Relaxed surfaces of ScGeO3 (P-31m)

Miller indices refer to the conventional cell with roughly a = 5.3 Å, c = 5.8 Å. A slab's termination, or an adsorbate's site, needn't be the most stable one. Unless it was free, the lattice is the bulk crystal's, which may come from another functional.

A (0001) slab (6 Ge, 18 O and 6 Sc atoms), relaxed in r2SCAN:
30
Lattice="5.2346 0 0 -2.6173 4.5333 0 0 0 30.1801" pbc="T T F"
Ge 0 0 7.414
O 3.555 0 8.071
O 0.84 1.455 8.071
O -1.777 3.078 8.071
Sc 2.617 1.511 9.191
Sc 0 3.022 9.191
O 1.675 0 10.313
O -0.838 1.451 10.313
O 1.78 3.083 10.313
Ge 0 0 10.929
Ge 0 0 13.35
O 3.56 0 13.969
O 0.837 1.45 13.969
O -1.78 3.083 13.969
Sc 2.617 1.511 15.09
Sc 0 3.022 15.09
O 1.675 0 16.211
O -0.837 1.45 16.211
O 1.78 3.083 16.211
Ge 0 0 16.831
Ge 0 0 19.251
O 3.56 0 19.867
O 0.838 1.451 19.867
O -1.78 3.083 19.867
Sc 2.617 1.511 20.989
Sc 0 3.022 20.989
O 1.68 0 22.109
O -0.84 1.455 22.109
O 1.777 3.078 22.109
Ge 0 0 22.766

A (10-12) slab (10 Ge, 30 O and 10 Sc atoms), relaxed in r2SCAN:
50
Lattice="5.2346 0 0 0 10.8171 0 0 0 26.9649" pbc="T T F"
O 0.776 7.762 7.892
O 0.751 4.203 8.182
O 3.247 6.416 8.178
Ge 5.18 2.572 8.268
Sc 5.156 6.08 8.576
O 3.48 2.859 8.82
Ge 2.151 7.628 8.942
Sc 2.513 4.724 9.363
O 0.754 1.513 9.506
O 1.413 6.333 9.982
O 4.296 5.066 10.272
O 3.414 10.772 10.362
Sc 2.585 1.916 10.471
Ge 2.613 9.226 10.735
O 1.606 3.716 10.891
O 0.919 9.552 11.217
Sc 5.205 0.624 11.276
Ge 5.182 4.072 11.44
O 4.322 2.514 11.525
O 3.451 8.365 12.054
O 1.737 1.167 12.231
Sc 0.003 8.953 13.036
O 0.83 7.028 13.081
O 4.277 10.81 13.052
Ge 0.008 5.475 13.4
Ge 2.609 0.379 13.565
O 3.575 5.861 13.913
Sc 2.614 7.717 13.929
O 1.787 9.643 13.884
O 0.881 4.686 14.733
O 4.401 8.306 14.911
O 3.53 3.339 15.44
Ge 2.67 1.781 15.525
Sc 2.647 5.23 15.689
O 1.698 7.119 15.748
O 1.011 2.137 16.074
Ge 0.005 7.445 16.23
Sc 0.033 3.938 16.494
O 4.438 5.898 16.603
O 3.556 0.787 16.693
O 1.204 10.337 16.983
O 1.863 4.34 17.459
Sc 0.104 1.129 17.602
Ge 0.467 9.043 18.023
O 4.372 2.995 18.145
Sc 2.696 10.591 18.389
Ge 2.672 3.281 18.697
O 1.866 1.651 18.783
O 4.605 10.255 18.786
O 1.841 8.908 19.073

A (10-11) slab (6 Ge, 18 O and 6 Sc atoms), relaxed in r2SCAN with the first 12 atoms held:
30
Lattice="5.2346 0 0 2.6173 7.4402 0 0 0 25.4677" pbc="T T F"
O 6.072 2.905 10.828
O 6.909 5.567 11.045
Ge 5.235 6.058 11.422
Sc 2.617 3.757 11.56
O 3.455 1.911 12.123
O 4.397 4.683 12.195
Sc 5.235 2.837 12.758
Ge 2.617 0.536 12.896
O 0.942 1.027 13.273
O 1.78 3.689 13.489
O 3.455 0.143 14.423
O 4.292 2.805 14.639
O 1.637 0.277 6.971
Ge 5.289 1.106 7.027
Sc 5.345 6.684 8.136
O 7.209 7.237 8.252
O 6.04 4.759 8.475
Ge 5.278 3.131 9.158
Sc 2.567 5.54 9.254
O 3.576 3.851 9.637
O 4.393 6.538 9.914
Ge 2.568 3.141 14.989
O 3.84 6.475 15.14
Sc 5.371 0.886 15.186
O 1.699 1.914 15.818
Sc 5.732 6.105 15.819
O 2.093 4.56 16.039
Ge 3.176 5.831 16.665
O 7.209 7.108 16.846
O 4.648 5.478 17.435

A (2-1-12) slab (12 Ge, 36 O and 12 Sc atoms), relaxed in r2SCAN:
60
Lattice="7.8872 0 0 0 9.0666 0 0 0 26.999" pbc="T T F"
Ge 2.718 0 7.397
O 5.474 4.533 8.044
O 2.804 4.533 8.373
O 2.968 1.439 8.475
O 2.968 7.628 8.475
Sc 4.557 2.956 8.562
Sc 4.557 6.111 8.562
O 5.799 1.458 8.791
O 5.799 7.609 8.791
Ge 1.698 4.533 9.646
Ge 5.681 0 9.716
O 1.183 3.071 10.398
O 1.183 5.995 10.398
O 1.214 0 10.543
Sc 2.691 1.488 10.511
Sc 2.691 7.578 10.511
O 4.109 0 10.646
O 4.012 3.14 10.603
O 4.012 5.926 10.603
Ge 7.484 0 11.336
Ge 4.021 4.533 11.721
O 7.444 1.445 12.42
O 7.444 7.621 12.42
Sc 0.929 3.009 12.534
O 2.39 4.533 12.47
O 7.353 4.533 12.485
Sc 0.929 6.058 12.534
O 2.348 1.468 12.636
O 2.348 7.598 12.636
Ge 5.806 4.533 13.366
Ge 2.222 0 13.633
O 5.68 3.065 14.363
O 5.68 6.002 14.363
O 0.675 0 14.514
O 5.637 0 14.529
Sc 7.099 1.524 14.465
Sc 7.099 7.542 14.465
O 0.584 3.088 14.579
O 0.584 5.979 14.579
Ge 4.007 0 15.278
Ge 0.544 4.533 15.663
O 4.016 1.393 16.396
O 3.919 4.533 16.353
O 4.016 7.674 16.396
Sc 5.336 3.045 16.488
O 6.814 4.533 16.456
Sc 5.336 6.022 16.488
O 6.845 1.462 16.601
O 6.845 7.605 16.601
Ge 2.346 4.533 17.283
Ge 6.33 0 17.354
O 2.229 3.075 18.208
O 2.229 5.991 18.208
Sc 3.471 1.578 18.437
Sc 3.471 7.489 18.437
O 5.06 3.094 18.524
O 5.06 5.972 18.524
O 5.223 0 18.626
O 2.554 0 18.956
Ge 5.31 4.533 19.602
